Relaxed point defects in SiTe (R3m)

Each is one defect in a periodic cell, named by the atoms that it adds and removes. Nearby atoms may have rearranged, and its site needn't be the most stable one. Unless it was free, the lattice is the bulk crystal's, which may come from another functional.

One Si vacancy (Si24Te25, charge -2), relaxed in r2SCAN:
49
Lattice="0 0 -10.5195 10.2044 5.8915 -3.5065 0 -11.7831 -3.5065" pbc="T T T"
Si 10.162 -1.292 -14.2
Si 8.116 -4.749 -14.12
Si 1.99 -8.258 -13.965
Si 8.092 2.351 -13.984
Te 8.174 -2.363 -12.654
Te 2.088 -5.855 -12.578
Te 6.137 -5.876 -12.606
Te 4.085 -2.333 -12.647
Te 6.124 1.178 -12.592
Te 0.033 -9.381 -12.543
Te 8.167 4.714 -12.548
Si 6.245 3.603 -10.721
Si 2.042 -10.603 -10.619
Si 4.075 -7.117 -10.578
Si 10.186 -3.55 -10.62
Si 8.149 0.001 -10.57
Si 10.152 3.511 -10.619
Si 6.158 -3.569 -10.549
Si 2.032 -3.526 -10.488
Si 4.05 -0.039 -10.461
Te 2.063 -8.242 -9.109
Te 6.179 -8.213 -9.085
Te 0.03 -4.692 -9.072
Te 4.13 -4.727 -9.074
Te 8.192 -4.687 -9.134
Te 6.174 -1.157 -9.07
Te 4.087 2.359 -9.072
Te 8.191 2.367 -9.098
Te 2.103 -1.171 -9.039
Si 3.963 -2.341 -7.186
Si 2.007 -5.897 -7.102
Si 6.084 1.197 -7.071
Si 8.158 4.71 -7.103
Si 6.084 -5.953 -6.969
Si 8.171 -2.369 -6.988
Si 10.191 1.222 -7.045
Te 2.021 -10.615 -5.617
Te 0.026 -7.083 -5.637
Te 4.083 -7.073 -5.577
Te 2.032 -3.522 -5.64
Te 6.164 -3.518 -5.57
Te 0.015 0.005 -5.636
Te 4.097 0.018 -5.607
Te 8.177 0.044 -5.565
Si 4.072 -4.725 -3.565
Si 2.023 -1.188 -3.607
Si 6.099 -1.207 -3.597
Si 4.001 2.31 -3.588
Te 0.038 -2.348 -2.126

One Te vacancy (Si25Te24, charge +2), loosely relaxed in r2SCAN:
49
Lattice="0 0 -10.5195 10.2044 5.8915 -3.5065 0 -11.7831 -3.5065" pbc="T T T"
Te 8.15 -7.075 -16.104
Si 7.915 -4.602 -14.245
Si 10.19 -1.287 -14.108
Te 6.134 -5.849 -12.69
Te 8.158 -2.338 -12.664
Te 0.013 -9.398 -12.597
Te 2.057 -5.864 -12.594
Te 4.04 -2.314 -12.627
Te 6.116 1.178 -12.575
Si 10.175 3.263 -10.74
Si 6.236 3.599 -10.669
Si 4.056 -7.024 -10.562
Si 4.069 -0.025 -10.568
Si 8.109 -0.033 -10.574
Si 6.133 -3.562 -10.491
Si 10.158 -3.577 -10.482
Si 2.032 -3.541 -10.537
Te 2.107 -8.237 -9.175
Te 8.21 2.345 -9.184
Te 0.019 -4.679 -9.066
Te 4.113 -4.693 -9.072
Te 2.073 -1.179 -9.09
Te 6.154 -1.177 -9.088
Te 4.08 2.355 -9.059
Te 8.159 -4.699 -8.991
Si 2.32 1.341 -7.281
Si 2.052 -5.93 -7.056
Si 6.091 -5.935 -7.066
Si 3.981 -2.317 -7.095
Si 6.153 1.134 -7.056
Si 8.151 -2.36 -7.032
Si 10.183 1.203 -6.986
Si 8.199 4.732 -7.02
Te 4.125 0.051 -5.668
Te 0.016 -7.129 -5.613
Te 4.084 -7.081 -5.562
Te 2.049 -3.549 -5.65
Te 6.167 -3.538 -5.559
Te 8.199 0.017 -5.563
Te 6.204 3.583 -5.615
Si 2.013 -8.244 -3.555
Si 4.024 -4.743 -3.565
Si 6.096 -1.153 -3.554
Si 8.11 2.352 -3.559
Si 1.982 -1.197 -3.468
Si 4.046 2.334 -3.489
Te 0.012 -2.368 -1.977
Te 2.065 1.192 -1.983
Si 0.009 0.006 -0.02

One Te vacancy (Si25Te24, charge -2), loosely relaxed in r2SCAN:
49
Lattice="0 0 -10.5195 10.2044 5.8915 -3.5065 0 -11.7831 -3.5065" pbc="T T T"
Si 8.378 -4.863 -13.759
Te 0.128 -9.388 -12.707
Te 4.113 -9.407 -12.723
Te 2.118 -5.886 -12.673
Te 4.126 -2.315 -12.695
Te 6.209 1.26 -12.688
Te 8.28 4.781 -12.675
Te 6.171 -5.865 -12.565
Te 8.269 -2.345 -12.581
Si 10.187 -3.843 -10.847
Si 6.111 -3.488 -10.703
Si 4.119 0.013 -10.691
Si 6.095 3.518 -10.652
Si 2.106 -3.435 -10.592
Si 8.197 -0.004 -10.571
Si 0.071 -7.016 -10.504
Si 4.06 -7.021 -10.513
Si 10.182 3.798 -10.255
Te 2.138 -1.088 -9.205
Te 6.166 -1.116 -9.167
Te 2.086 -8.202 -9.062
Te 8.19 -4.692 -9.143
Te 0.102 -4.603 -9.129
Te 4.164 -4.636 -9.146
Te 8.217 2.39 -9.064
Si 9.88 5.704 -8.636
Si 2.004 -5.968 -7.213
Si 6.24 -5.878 -7.136
Si 8.284 -2.354 -7.084
Si 8.273 4.776 -7.084
Si 4.167 -2.325 -6.995
Si 6.158 1.135 -7.012
Te 2.094 -10.573 -5.703
Te 0.057 -7.058 -5.682
Te 4.196 -7.038 -5.676
Te 6.271 -3.503 -5.622
Te 2.099 -3.448 -5.571
Te 4.149 0.016 -5.559
Te 8.272 0.033 -5.639
Te 6.132 3.541 -5.552
Si 1.762 -1.038 -3.838
Si 2.07 -8.222 -3.677
Si 0.035 -4.746 -3.69
Si 6.041 -1.174 -3.707
Si 4.093 -4.682 -3.563
Si 4.169 2.405 -3.646
Si 8.235 2.45 -3.629
Te 0.031 -2.344 -2.127
Si 0.089 0.052 -0.195

One Te vacancy (Si25Te24, charge -4), loosely relaxed in r2SCAN:
49
Lattice="0 0 -10.5195 10.2044 5.8915 -3.5065 0 -11.7831 -3.5065" pbc="T T T"
Si 8.376 -4.871 -13.794
Te 0.081 -9.382 -12.699
Te 2.104 -5.891 -12.678
Te 4.124 -2.322 -12.657
Te 4.081 -9.425 -12.63
Te 6.172 -5.878 -12.55
Te 8.283 -2.339 -12.578
Te 6.195 1.221 -12.628
Te 8.276 4.777 -12.607
Si 6.104 -3.513 -10.682
Si 4.099 0.002 -10.68
Si 2.065 -3.44 -10.621
Si 8.195 0.002 -10.615
Si 6.055 3.496 -10.611
Si 4.104 -7.066 -10.502
Si 0.056 -7.031 -10.518
Si 10.171 3.797 -10.292
Te 2.122 -1.13 -9.199
Te 6.154 -1.123 -9.172
Te 6.137 -8.238 -9.068
Te 8.199 -4.69 -9.11
Te 0.054 -4.624 -9.1
Te 4.17 -4.641 -9.125
Te 2.104 -8.185 -9.026
Te 8.201 2.396 -9.047
Si 10.139 5.852 -8.847
Si 0.013 -9.764 -7.381
Si 8.486 4.9 -7.337
Si 2.017 -5.984 -7.174
Si 6.22 -5.898 -7.135
Si 8.26 -2.382 -7.114
Si 4.148 -2.334 -7.009
Si 6.14 1.193 -6.996
Te 2.082 -10.579 -5.703
Te 0.05 -7.053 -5.649
Te 4.159 -7.031 -5.613
Te 6.234 -3.535 -5.593
Te 2.11 -3.438 -5.569
Te 8.268 0.041 -5.614
Te 4.172 0.025 -5.52
Si 1.755 -0.995 -3.874
Si 2.05 -8.236 -3.663
Si 0.006 -4.742 -3.671
Si 6.029 -1.156 -3.668
Si 4.19 2.418 -3.676
Si 4.097 -4.688 -3.607
Si 8.208 2.441 -3.628
Te 0.036 -2.336 -2.098
Si 0.025 0.013 -0.216

One Te vacancy (Si25Te24, charge -3, atomic moments summing to 0.5 μB), relaxed in r2SCAN:
49
Lattice="0 0 -10.5195 10.2044 5.8915 -3.5065 0 -11.7831 -3.5065" pbc="T T T"
Te 8.279 -7 -16.156
Si 8.383 -4.866 -13.772
Te 0.1 -9.388 -12.705
Te 2.109 -5.887 -12.678
Te 4.121 -2.322 -12.678
Te 6.197 1.235 -12.656
Te 6.168 -5.874 -12.561
Te 8.269 -2.345 -12.58
Si 6.114 -3.507 -10.684
Si 4.11 0.009 -10.685
Si 2.091 -3.444 -10.601
Si 8.2 -0.003 -10.589
Si 6.076 3.508 -10.632
Si 0.065 -7.023 -10.503
Si 4.087 -7.044 -10.51
Si 10.181 3.805 -10.271
Te 2.125 -1.113 -9.201
Te 6.159 -1.119 -9.171
Te 4.096 2.366 -9.174
Te 8.191 -4.693 -9.13
Te 0.078 -4.616 -9.116
Te 4.162 -4.646 -9.136
Te 8.206 2.392 -9.062
Te 2.09 -8.199 -9.046
Si 10.018 5.783 -8.732
Si 0.003 -9.731 -7.359
Si 2.008 -5.982 -7.195
Si 8.379 4.836 -7.21
Si 6.234 -5.889 -7.144
Si 8.268 -2.362 -7.095
Si 4.161 -2.327 -6.995
Si 6.153 1.169 -7.007
Te 2.089 -10.574 -5.708
Te 0.051 -7.058 -5.669
Te 4.174 -7.035 -5.644
Te 6.249 -3.519 -5.608
Te 2.099 -3.446 -5.569
Te 8.262 0.035 -5.628
Te 6.138 3.545 -5.566
Te 4.151 0.018 -5.542
Si 1.776 -1.021 -3.854
Si 2.065 -8.227 -3.671
Si 0.018 -4.736 -3.674
Si 6.027 -1.166 -3.69
Si 4.095 -4.681 -3.581
Si 4.184 2.415 -3.65
Si 8.22 2.45 -3.634
Te 0.032 -2.344 -2.116
Si 0.068 0.038 -0.196

One interstitial Si atom (Si26Te25, charge +2), loosely relaxed in r2SCAN:
51
Lattice="0 0 -10.5195 10.2044 5.8915 -3.5065 0 -11.7831 -3.5065" pbc="T T T"
Te 8.124 -7.084 -16.291
Si 10.009 -6.003 -14.122
Si 7.968 -4.649 -14.073
Si 4.087 -4.707 -14.023
Te 0.116 -9.328 -12.692
Te 6.175 -5.9 -12.594
Te 2.105 -5.836 -12.586
Te 8.258 -2.378 -12.575
Te 6.166 1.168 -12.606
Te 4.203 -2.356 -12.496
Si 0.002 -7.145 -10.57
Si 2.015 -3.57 -10.595
Si 4.145 0.029 -10.646
Si 10.167 3.334 -10.562
Si 6.115 3.524 -10.589
Si 4.006 -7.125 -10.47
Si 6.1 -3.543 -10.519
Si 8.174 -0.001 -10.512
Si 10.197 -3.482 -10.413
Te 2.184 -1.124 -9.189
Te 2.008 -8.302 -9.087
Te 0.021 -4.669 -9.116
Te 4.097 -4.704 -9.09
Te 6.203 -1.15 -9.075
Te 4.134 2.387 -9.134
Te 8.189 2.403 -9.086
Te 6.028 -8.3 -8.985
Te 8.165 -4.67 -8.964
Si 1.893 1.093 -7.404
Si 2.023 -5.92 -7.057
Si 6.061 -5.885 -7.132
Si 8.119 -2.357 -7.089
Si 4.017 -2.319 -7.063
Si 6.041 1.138 -6.966
Si 10.185 1.161 -7.014
Si 8.174 4.717 -6.931
Te 4.099 -7.032 -5.592
Te 6.17 -3.536 -5.612
Te 2.064 -3.443 -5.554
Te 4.019 0 -5.582
Te 8.18 0.012 -5.578
Te 0.06 -6.967 -5.483
Te 0.026 0.008 -4.664
Si 2.099 -8.211 -3.634
Si 6.095 -1.188 -3.554
Si 8.142 2.3 -3.62
Si 4.125 2.376 -3.571
Si 2.085 -1.22 -3.401
Te 0.038 -2.382 -1.953
Te 2.142 1.236 -1.939
Si 0.031 0.015 -0.118

One interstitial Si atom (Si26Te25, charge -2), loosely relaxed in r2SCAN:
51
Lattice="0 0 -10.5195 10.2044 5.8915 -3.5065 0 -11.7831 -3.5065" pbc="T T T"
Si 8.111 -4.692 -14.225
Si 4.129 -4.761 -14.002
Te 0.078 -9.358 -12.689
Te 4.148 -9.385 -12.655
Te 8.116 4.684 -12.728
Te 6.249 -5.877 -12.577
Te 8.287 -2.419 -12.59
Te 2.151 -5.867 -12.538
Te 4.276 -2.383 -12.483
Te 6.154 1.196 -12.534
Si 4.113 0.047 -10.659
Si 6.088 3.515 -10.674
Si 10.194 3.478 -10.723
Si 0.021 -7.109 -10.555
Si 3.991 -7.108 -10.562
Si 2.003 -3.658 -10.616
Si 6.092 -3.614 -10.618
Si 8.144 0.066 -10.496
Si 10.09 -3.441 -10.431
Si 10.107 5.834 -10.36
Te 2.146 -1.145 -9.18
Te 2.023 -8.266 -9.085
Te 0.034 -4.765 -9.135
Te 4.105 -4.743 -9.133
Te 8.244 2.459 -9.071
Te 6.196 -1.097 -9.033
Te 8.111 -4.684 -8.93
Si 1.912 1.1 -7.408
Si 6.046 -5.965 -7.151
Si 1.986 -5.922 -7.094
Si 8.042 -2.33 -7.111
Si 6.048 1.12 -7.053
Si 10.117 1.191 -7.113
Si 4.059 -2.321 -7.05
Si 8.121 4.686 -6.931
Te 6.101 -3.477 -5.629
Te 2.038 -3.394 -5.579
Te 4.063 -0.006 -5.577
Te 8.151 0.032 -5.624
Te 4.112 -7.053 -5.518
Te 0.075 -6.889 -5.478
Te 2.195 -10.512 -5.405
Te 6.082 3.512 -5.41
Te 0.106 0.053 -4.436
Si 2.097 -8.248 -3.653
Si 6.071 -1.213 -3.581
Si 8.059 2.326 -3.648
Si 4.095 2.365 -3.499
Si 2.067 -1.338 -3.424
Te 0.002 -2.424 -1.921
Si 0.001 0 -0.093

One interstitial Si atom (Si26Te25, charge -4), loosely relaxed in r2SCAN:
51
Lattice="0 0 -10.5195 10.2044 5.8915 -3.5065 0 -11.7831 -3.5065" pbc="T T T"
Te 10.134 -3.582 -16.002
Si 4.105 -4.871 -14.052
Si 8.234 -4.69 -14.078
Si 10.178 -1.254 -14.14
Te 4.196 -2.338 -12.717
Te 2.058 -5.942 -12.628
Te 8.219 -2.31 -12.574
Te 6.097 -5.909 -12.448
Te 5.98 1.192 -12.445
Te 8.044 4.643 -12.024
Si 4.005 -7.081 -10.661
Si 6.15 -3.529 -10.656
Si 10.201 -3.356 -10.745
Si 4.005 0.052 -10.743
Si 2.097 -3.606 -10.527
Si 8.048 0.091 -10.547
Si 6.087 3.507 -10.544
Te 8.277 -4.373 -9.192
Te 1.99 -8.208 -9.113
Te 0.118 -4.634 -9.088
Te 6.091 -1.14 -9.125
Te 3.944 2.271 -9.055
Te 4.247 -4.79 -9.046
Te 1.967 -1.221 -8.994
Te 8.143 2.338 -8.948
Si 1.978 1.138 -7.29
Si 2.069 -5.948 -7.2
Si 6.083 1.114 -7.158
Si 0.063 -2.317 -7.076
Si 4.013 -2.346 -7.128
Si 8.134 -2.281 -7.02
Si 6.248 -6.06 -6.929
Si 8.407 4.841 -6.876
Te 0.082 -6.99 -5.701
Te 2.108 -3.51 -5.565
Te 6.253 -3.473 -5.579
Te 4.096 -0.065 -5.609
Te 5.728 3.305 -5.637
Te 0.086 0.043 -5.542
Te 8.184 0.181 -5.536
Te 4.024 -7.211 -5.435
Si 8.063 4.642 -4.534
Si 2.052 -8.348 -3.728
Si 2.206 -1.276 -3.731
Si 6.092 -1.137 -3.702
Si 10.094 5.822 -3.722
Si 0.023 -4.702 -3.649
Si 3.959 2.282 -3.639
Si 8.086 2.527 -3.425
Te 0.361 -2.434 -2.192
Te 1.965 1.133 -2.019

One interstitial Si atom (Si26Te25, charge -1, atomic moments summing to 0.5 μB), loosely relaxed in r2SCAN:
51
Lattice="0 0 -10.5195 10.2044 5.8915 -3.5065 0 -11.7831 -3.5065" pbc="T T T"
Si 8.079 -4.697 -14.184
Si 4.111 -4.754 -13.999
Te 0.096 -9.355 -12.693
Te 4.141 -9.39 -12.652
Te 8.126 4.688 -12.731
Te 6.245 -5.879 -12.563
Te 8.279 -2.412 -12.585
Te 2.14 -5.859 -12.531
Te 4.273 -2.385 -12.484
Te 6.163 1.202 -12.546
Si 4.102 0.043 -10.662
Si 10.177 3.448 -10.679
Si 6.072 3.506 -10.679
Si 0.016 -7.112 -10.556
Si 3.999 -7.115 -10.557
Si 2.007 -3.661 -10.618
Si 6.087 -3.6 -10.619
Si 8.146 0.048 -10.489
Si 10.1 -3.446 -10.431
Si 10.094 5.825 -10.386
Te 2.154 -1.13 -9.187
Te 2.032 -8.272 -9.088
Te 0.046 -4.753 -9.125
Te 4.115 -4.738 -9.122
Te 8.238 2.458 -9.056
Te 6.2 -1.109 -9.028
Te 8.126 -4.666 -8.928
Si 1.895 1.092 -7.432
Si 6.052 -5.966 -7.146
Si 1.976 -5.916 -7.12
Si 4.057 -2.323 -7.05
Si 8.038 -2.324 -7.114
Si 6.044 1.129 -7.051
Si 10.129 1.18 -7.116
Si 8.134 4.696 -6.91
Te 6.114 -3.474 -5.617
Te 2.048 -3.402 -5.571
Te 4.061 0.002 -5.581
Te 8.16 0.039 -5.617
Te 4.124 -7.052 -5.532
Te 0.073 -6.891 -5.474
Te 6.083 3.511 -5.403
Te 0.085 0.046 -4.462
Si 2.089 -8.254 -3.651
Si 6.068 -1.223 -3.612
Si 8.063 2.329 -3.642
Si 4.114 2.373 -3.528
Si 2.067 -1.317 -3.418
Te 0.023 -2.417 -1.917
Te 2.184 1.26 -1.899
Si 0.003 0 -0.114

One interstitial Te atom (Si25Te26, charge +2), loosely relaxed in r2SCAN:
51
Lattice="0 0 -10.5195 10.2044 5.8915 -3.5065 0 -11.7831 -3.5065" pbc="T T T"
Te 10.072 -3.489 -16.15
Te 8.184 -7.013 -16.111
Si 3.975 -4.95 -14.028
Si 7.973 -4.811 -13.922
Si 10.078 -1.163 -13.927
Te 4.036 -2.487 -12.657
Te 6.138 1.169 -12.627
Te 2.039 -6.05 -12.517
Te 5.997 -5.987 -12.496
Te 8.178 -2.394 -12.46
Te 10.196 1.244 -12.437
Te 9.908 -5.945 -12.304
Si 4.279 -9.308 -11.006
Si 3.98 -0.352 -10.763
Si 6.125 3.522 -10.849
Si 10.03 -3.65 -10.594
Si 3.795 -7.042 -10.453
Si 1.948 -3.628 -10.486
Si 6.012 -3.614 -10.504
Si 7.974 -0.003 -10.54
Si 10.025 3.451 -10.391
Te 3.97 2.272 -9.958
Te 2.026 -1.274 -9.189
Te 10.093 -1.161 -9.123
Te 8.085 -4.697 -8.998
Te 6.015 -1.127 -9.046
Te 4.074 -4.658 -8.922
Te 8.073 2.307 -8.924
Te 1.933 -8.009 -8.752
Si 6.109 -5.976 -7.056
Si 10.139 -5.887 -7.129
Si 8.003 -2.473 -7.089
Si 10.006 1.112 -7.063
Si 1.885 -5.921 -7.036
Si 3.926 -2.433 -7.03
Te 2.146 1.187 -7.014
Si 8.128 4.656 -7.036
Si 6.049 0.973 -6.884
Te 4.127 -7.081 -5.582
Te 6.093 -3.551 -5.564
Te 1.95 -3.486 -5.534
Te 10.168 3.478 -5.533
Te 8.21 -0.001 -5.422
Te 6.188 3.55 -5.262
Te 4.26 -0.199 -5.24
Si 1.685 -8.196 -3.674
Si 1.91 -1.299 -3.554
Si 4.028 2.274 -3.583
Si 8.077 2.322 -3.618
Si 6.041 -1.33 -3.517
Te 1.935 1.107 -2.16

One interstitial Te atom (Si25Te26, charge +4), loosely relaxed in r2SCAN:
51
Lattice="0 0 -10.5195 10.2044 5.8915 -3.5065 0 -11.7831 -3.5065" pbc="T T T"
Te 8.107 -7.032 -16.237
Si 6.234 -8.117 -14.143
Si 10.118 -1.254 -14.115
Si 4.051 -4.726 -13.979
Si 8.033 -4.592 -13.847
Te 4.133 -9.358 -12.672
Te 6.119 1.241 -12.707
Te 10.19 1.235 -12.701
Te 0.023 -9.364 -12.632
Te 2.052 -5.876 -12.584
Te 4.051 -2.281 -12.637
Te 8.088 -2.178 -12.576
Te 6.046 -5.865 -12.539
Te 9.649 -5.508 -11.866
Si 4.285 0.086 -10.735
Si 2.079 -3.604 -10.644
Si 4.015 -7.046 -10.498
Si 6.063 -3.531 -10.467
Si 8.129 -0.042 -10.459
Si 8.069 -7.096 -10.403
Si 10.184 -3.438 -10.25
Te 2.248 -1.137 -9.521
Te 1.97 -8.276 -9.122
Te 4.044 -4.683 -9.058
Te 6.119 -1.134 -9.073
Te 5.992 -8.275 -8.962
Te 8.152 2.402 -8.975
Te 8.053 -4.649 -8.918
Te 10.187 -1.057 -8.942
Si 2.433 1.389 -7.29
Si 6.104 -5.92 -7.061
Si 4.112 -2.414 -7.084
Te 0.645 -0.715 -7.108
Si 2.085 -6.042 -6.972
Si 8.161 -2.358 -7.025
Si 6.122 1.161 -6.989
Si 10.169 1.158 -6.981
Si 0.081 -3.175 -6.909
Te 4.106 -7.11 -5.577
Te 6.122 -3.526 -5.622
Te 4.106 0.048 -5.624
Te 8.144 0.03 -5.577
Te 2.039 -10.574 -5.538
Te 2.208 -3.767 -5.512
Te 10.143 3.565 -5.531
Si 0.09 -11.729 -3.692
Si 8.129 2.451 -3.656
Si 6.085 -1.139 -3.576
Si 4.112 2.359 -3.612
Si 2.032 -8.215 -3.54
Si 1.947 -1.147 -3.48

One interstitial Te atom (Si25Te26, charge -2), loosely relaxed in r2SCAN:
51
Lattice="0 0 -10.5195 10.2044 5.8915 -3.5065 0 -11.7831 -3.5065" pbc="T T T"
Te 10.143 -3.547 -15.982
Te 8.107 -7.097 -15.55
Si 10.187 -1.192 -14.125
Si 4.098 -4.811 -14.044
Si 8.23 -4.663 -14.045
Si 8.073 2.328 -13.695
Te 4.199 -2.348 -12.72
Te 3.938 -9.507 -12.633
Te 2.047 -5.889 -12.638
Te 8.223 -2.258 -12.582
Te 6.127 -5.883 -12.473
Te 5.939 1.175 -12.418
Si 3.975 -7.008 -10.736
Si 3.95 0.019 -10.667
Si 6.198 -3.519 -10.648
Si 8.104 0.056 -10.554
Si 2.14 -3.615 -10.503
Si 6.121 3.523 -10.53
Te 8.327 -4.39 -9.274
Te 5.374 -8.663 -9.197
Te 1.968 -8.157 -9.214
Te 4.256 -4.782 -9.11
Te 6.128 -1.159 -9.136
Te 0.205 -4.672 -9
Te 2.005 -1.212 -8.976
Te 8.188 2.363 -8.97
Si 2.032 1.167 -7.326
Si 0.035 -9.223 -7.214
Si 2.074 -5.931 -7.164
Si 6.132 1.071 -7.225
Si 8.544 4.898 -7.243
Si 4.09 -2.368 -7.133
Si 0.099 -2.338 -7.043
Si 8.146 -2.25 -7.01
Si 6.106 -6.005 -6.676
Te 0.066 -6.971 -5.709
Te 4.129 -0.103 -5.724
Te 2.161 -3.519 -5.593
Te 0.133 0.074 -5.605
Te 8.195 0.206 -5.59
Te 6.26 -3.385 -5.52
Te 1.924 -10.663 -5.404
Te 4.003 -7.236 -5.406
Te 7.756 4.424 -4.734
Si 1.987 -8.38 -3.655
Si 2.263 -1.258 -3.743
Si 6.115 -1.153 -3.654
Si 0.048 -4.657 -3.642
Si 3.885 2.236 -3.489
Si 10.057 5.797 -3.529
Te 0.38 -2.358 -2.302

One interstitial Te atom (Si25Te26, charge -4), relaxed in r2SCAN:
51
Lattice="0 0 -10.5195 10.2044 5.8915 -3.5065 0 -11.7831 -3.5065" pbc="T T T"
Si 6.207 -8.197 -14.457
Si 8.138 -4.711 -14.167
Si 10.108 -1.238 -14.117
Te 6.195 1.173 -12.598
Te 2.032 -5.898 -12.505
Te 6.15 -5.932 -12.52
Te 4.119 -2.466 -12.478
Te 8.313 4.798 -12.494
Te 0.07 -9.375 -12.421
Te 8.152 -2.411 -12.405
Si 4.026 -6.77 -10.776
Si 4.055 -0.098 -10.782
Si 6.103 -3.614 -10.687
Si 2.049 -3.513 -10.653
Si 8.12 0.053 -10.681
Si 10.198 3.514 -10.661
Si 10.118 -3.526 -10.635
Te 4.164 2.402 -9.783
Te 6.116 -1.188 -9.003
Te 10.138 -1.094 -8.974
Te 8.148 2.399 -9.019
Te 4.098 -4.724 -8.89
Te 8.204 -4.661 -8.889
Te 0.069 -4.601 -8.898
Te 2.123 -1.143 -8.911
Te 6.459 -8.052 -8.683
Te 1.735 -8.035 -8.748
Te 10.171 5.871 -8.74
Si 6.377 0.983 -7.293
Si 10.128 1.197 -7.182
Si 6.157 -5.859 -7.135
Si 1.945 -5.826 -7.144
Si 3.986 -2.408 -7.112
Si 8.188 -2.363 -7.147
Si 1.761 1.016 -7.078
Si 8.23 4.751 -7.004
Te 4.065 2.329 -6.825
Te 4.117 -7.011 -5.588
Te 1.986 -3.519 -5.395
Te 6.258 -3.529 -5.392
Te 8.155 0.02 -5.391
Te 4.104 -0.379 -5.227
Si 3.957 2.271 -3.978
Si 1.938 -8.224 -3.765
Si 4.103 -4.788 -3.661
Si 2.003 -1.264 -3.62
Si 6.129 -1.297 -3.629
Si 8.211 2.372 -3.633
Te 2.004 1.155 -2.011
Te 0.06 -2.353 -1.87
Si 0.062 0.033 -0.166

One interstitial Te atom (Si25Te26, charge +3, atomic moments summing to 0.5 μB), loosely relaxed in r2SCAN:
51
Lattice="0 0 -10.5195 10.2044 5.8915 -3.5065 0 -11.7831 -3.5065" pbc="T T T"
Te 8.104 -7.041 -16.217
Si 6.22 -8.142 -14.124
Si 10.138 -1.284 -14.108
Si 4.07 -4.757 -14.03
Si 8.059 -4.674 -13.795
Te 0.01 -9.354 -12.674
Te 4.133 -9.357 -12.704
Te 4.062 -2.294 -12.655
Te 6.127 1.234 -12.655
Te 2.056 -5.885 -12.613
Te 8.118 -2.228 -12.56
Te 6.023 -5.866 -12.528
Te 9.676 -5.631 -11.848
Si 4.272 0.081 -10.777
Si 2.063 -3.637 -10.66
Si 4.025 -7.058 -10.481
Si 6.053 -3.528 -10.474
Si 8.128 -0.022 -10.472
Si 8.04 -7.13 -10.37
Si 10.161 -3.432 -10.331
Te 2.217 -1.148 -9.57
Te 0.001 -4.699 -9.189
Te 1.976 -8.27 -9.088
Te 4.039 -4.681 -9.053
Te 6.1 -1.116 -9.095
Te 8.147 2.412 -8.984
Te 5.984 -8.265 -8.918
Te 8.05 -4.635 -8.938
Te 10.167 -1.06 -8.942
Te 0.728 -0.571 -7.155
Si 2.523 1.407 -7.221
Si 4.091 -2.402 -7.058
Si 2.055 -6.015 -6.957
Si 6.094 -5.914 -7.033
Si 0.043 -3.054 -6.98
Si 8.163 -2.357 -7.047
Si 10.188 1.141 -6.998
Si 6.166 1.188 -6.981
Te 6.101 -3.5 -5.607
Te 8.155 0.037 -5.569
Te 4.164 0.079 -5.597
Te 2.015 -10.562 -5.543
Te 4.08 -7.068 -5.535
Te 2.121 -3.698 -5.516
Te 10.142 3.545 -5.52
Si 0.067 -11.739 -3.729
Si 2.018 -8.226 -3.578
Si 6.121 -1.174 -3.561
Si 4.123 2.372 -3.567
Si 8.141 2.427 -3.625
Si 1.936 -1.168 -3.486

One interstitial Te atom (Si25Te26, charge -5, atomic moments summing to 0.4 μB), relaxed in r2SCAN:
51
Lattice="0 0 -10.5195 10.2044 5.8915 -3.5065 0 -11.7831 -3.5065" pbc="T T T"
Si 8.153 -4.716 -14.169
Si 10.099 -1.206 -14.106
Te 6.205 1.118 -12.566
Te 2.032 -5.918 -12.472
Te 6.147 -5.933 -12.514
Te 4.112 -2.483 -12.465
Te 8.314 4.794 -12.513
Te 0.061 -9.369 -12.434
Te 8.142 -2.433 -12.393
Si 6.18 3.566 -10.968
Si 4.14 -0.102 -10.82
Si 4.048 -6.782 -10.724
Si 6.081 -3.631 -10.694
Si 2.034 -3.526 -10.659
Si 8.114 0.054 -10.686
Si 10.126 -3.511 -10.626
Te 4.166 2.372 -9.794
Te 6.096 -1.187 -8.969
Te 8.178 2.408 -9.046
Te 8.184 -4.675 -8.883
Te 0.031 -4.615 -8.895
Te 2.145 -1.133 -8.942
Te 10.128 -1.098 -8.93
Te 4.071 -4.702 -8.845
Te 1.716 -8.01 -8.719
Te 10.16 5.866 -8.728
Si 6.385 1.033 -7.295
Si 0.036 -2.363 -7.156
Si 4.048 -2.367 -7.154
Si 1.739 1.001 -7.156
Si 10.15 1.225 -7.224
Si 6.165 -5.863 -7.142
Si 1.953 -5.803 -7.134
Si 8.212 -2.37 -7.142
Si 8.242 4.758 -7.026
Te 4.005 2.308 -6.814
Te 4.075 -6.998 -5.559
Te 2.013 -10.618 -5.546
Te 6.245 -3.552 -5.378
Te 1.974 -3.51 -5.381
Te 8.149 0.013 -5.397
Te 4.113 -0.385 -5.189
Te 6.423 3.707 -5.196
Si 3.963 2.26 -3.996
Si 1.968 -8.185 -3.79
Si 4.127 -4.789 -3.655
Si 8.206 2.384 -3.651
Si 1.994 -1.259 -3.618
Si 6.158 -1.293 -3.632
Te 0.038 -2.358 -1.86
Si 0.064 0.035 -0.16
